Relaxed crystal structures

Pb4SeBr6 (Imm2), relaxed in r2SCAN:
{"group": "Imm2", "cell": {"a": 4.35, "b": 16.001, "c": 10.024}, "sites": [["Pb", "2a", 0, 0, 0], ["Pb", "2b", 0, 0.5, 0.0435], ["Pb", "4d", 0, 0.2483, 0.7855], ["Se", "2a", 0, 0, 0.721], ["Br", "4d", 0, 0.1199, 0.2997], ["Br", "4d", 0, 0.3101, 0.0852], ["Br", "4d", 0, 0.3639, 0.4724]]}

Nb3SeBr7 (P3m1), relaxed in r2SCAN:
{"group": "P3m1", "cell": {"a": 7.182, "c": 6.702}, "sites": [["Nb", "3d", 0.1351, 0.8649, 0.5], ["Se", "1a", 0, 0, 0.7806], ["Br", "3d", 0.501, 0.499, 0.713], ["Br", "3d", 0.8322, 0.1678, 0.2473], ["Br", "1b", "1/3", "2/3", 0.2891]]}

NbSeBr (R3m), relaxed in r2SCAN:
{"group": "R3m", "cell": {"a": 7.327, "c": 18.762}, "sites": [["Nb", "3a", 0, 0, 0.108], ["Nb", "9b", 0.129, 0.871, 0.9635], ["Se", "3a", 0, 0, 0.8607], ["Se", "9b", 0.8248, 0.1752, 0.048], ["Br", "3a", 0, 0, 0.3654], ["Br", "9b", 0.1618, 0.8382, 0.2115]]}

NbSeBr (C2/m), relaxed in r2SCAN:
{"group": "C2/m", "cell": {"a": 13.826, "b": 3.5, "c": 6.306, "beta": 81.19}, "sites": [["Nb", "4i", 0.2546, 0, 0.814], ["Se", "4i", 0.8845, 0, 0.8665], ["Br", "4i", 0.3555, 0, 0.3811]]}

NbSeBr (C2/m), relaxed in r2SCAN:
{"group": "C2/m", "cell": {"a": 13.868, "b": 10.644, "c": 6.368, "beta": 78.7}, "sites": [["Nb", "4i", 0.2564, 0, 0.8232], ["Nb", "8j", 0.2501, 0.3621, 0.7938], ["Se", "4i", 0.3878, 0.5, 0.862], ["Se", "8j", 0.3747, 0.1752, 0.8666], ["Br", "4i", 0.3715, 0, 0.3794], ["Br", "8j", 0.3543, 0.335, 0.3703]]}

TaSeBr (C2/m), relaxed in r2SCAN:
{"group": "C2/m", "cell": {"a": 14.021, "b": 10.565, "c": 6.334, "beta": 77.22}, "sites": [["Ta", "4i", 0.2562, 0, 0.8235], ["Ta", "8j", 0.2514, 0.3621, 0.7967], ["Se", "4i", 0.3896, 0.5, 0.854], ["Se", "8j", 0.3752, 0.1752, 0.8578], ["Br", "4i", 0.3692, 0, 0.3721], ["Br", "8j", 0.3522, 0.3349, 0.365]]}

NbSeBr (P-1), no spin, relaxed in r2SCAN:
{"group": "P-1", "cell": {"a": 7.193, "b": 7.072, "c": 6.315, "alpha": 88.22, "beta": 79.98, "gamma": 75.62}, "sites": [["Nb", "2i", 0.0023, 0.8854, 0.8205], ["Nb", "2i", 0.0137, 0.332, 0.8018], ["Se", "2i", 0.2817, 0.0418, 0.8626], ["Se", "2i", 0.2434, 0.5561, 0.8716], ["Br", "2i", 0.2222, 0.8204, 0.3817], ["Br", "2i", 0.2084, 0.323, 0.3719]]}

NbSeBr (P-1), relaxed in r2SCAN:
{"group": "P-1", "cell": {"a": 7.193, "b": 7.072, "c": 6.315, "alpha": 88.22, "beta": 79.98, "gamma": 75.62}, "sites": [["Nb", "2i", 0.0023, 0.8854, 0.8205], ["Nb", "2i", 0.0137, 0.332, 0.8018], ["Se", "2i", 0.2817, 0.0418, 0.8626], ["Se", "2i", 0.2434, 0.5561, 0.8716], ["Br", "2i", 0.2222, 0.8204, 0.3817], ["Br", "2i", 0.2084, 0.323, 0.3719]]}

TaSeBr (P-1), no spin, relaxed in r2SCAN:
{"group": "P-1", "cell": {"a": 7.348, "b": 6.968, "c": 6.284, "alpha": 88.43, "beta": 77.89, "gamma": 76.18}, "sites": [["Ta", "2i", 0.0028, 0.8904, 0.8206], ["Ta", "2i", 0.0159, 0.3292, 0.8031], ["Se", "2i", 0.2839, 0.0431, 0.8533], ["Se", "2i", 0.243, 0.557, 0.862], ["Br", "2i", 0.2194, 0.8206, 0.374], ["Br", "2i", 0.201, 0.3245, 0.3646]]}

TaSeBr (P-1), relaxed in r2SCAN:
{"group": "P-1", "cell": {"a": 7.348, "b": 6.968, "c": 6.284, "alpha": 88.43, "beta": 77.89, "gamma": 76.18}, "sites": [["Ta", "2i", 0.0028, 0.8904, 0.8206], ["Ta", "2i", 0.0159, 0.3292, 0.8031], ["Se", "2i", 0.2839, 0.0432, 0.8533], ["Se", "2i", 0.243, 0.557, 0.862], ["Br", "2i", 0.2194, 0.8206, 0.374], ["Br", "2i", 0.201, 0.3245, 0.3646]]}

BiSeBr (Pnma), relaxed in r2SCAN:
{"group": "Pnma", "cell": {"a": 8.087, "b": 4.117, "c": 11.558}, "sites": [["Bi", "4c", 0.1187, 0.25, 0.1269], ["Se", "4c", 0.8069, 0.25, 0.0353], ["Br", "4c", 0.5376, 0.25, 0.7892]]}
